Relaxed crystal structures

RaTa7O9 (P4/mmm), relaxed in r2SCAN:
{"group": "P4/mmm", "cell": {"a": 4.199, "c": 12.489}, "sites": [["Ra", "1a", 0, 0, 0], ["Ta", "1d", 0.5, 0.5, 0.5], ["Ta", "2h", 0.5, 0.5, 0.1717], ["Ta", "4i", 0, 0.5, 0.3296], ["O", "1c", 0.5, 0.5, 0], ["O", "2e", 0, 0.5, 0.5], ["O", "2g", 0, 0, 0.337], ["O", "4i", 0, 0.5, 0.1624]]}
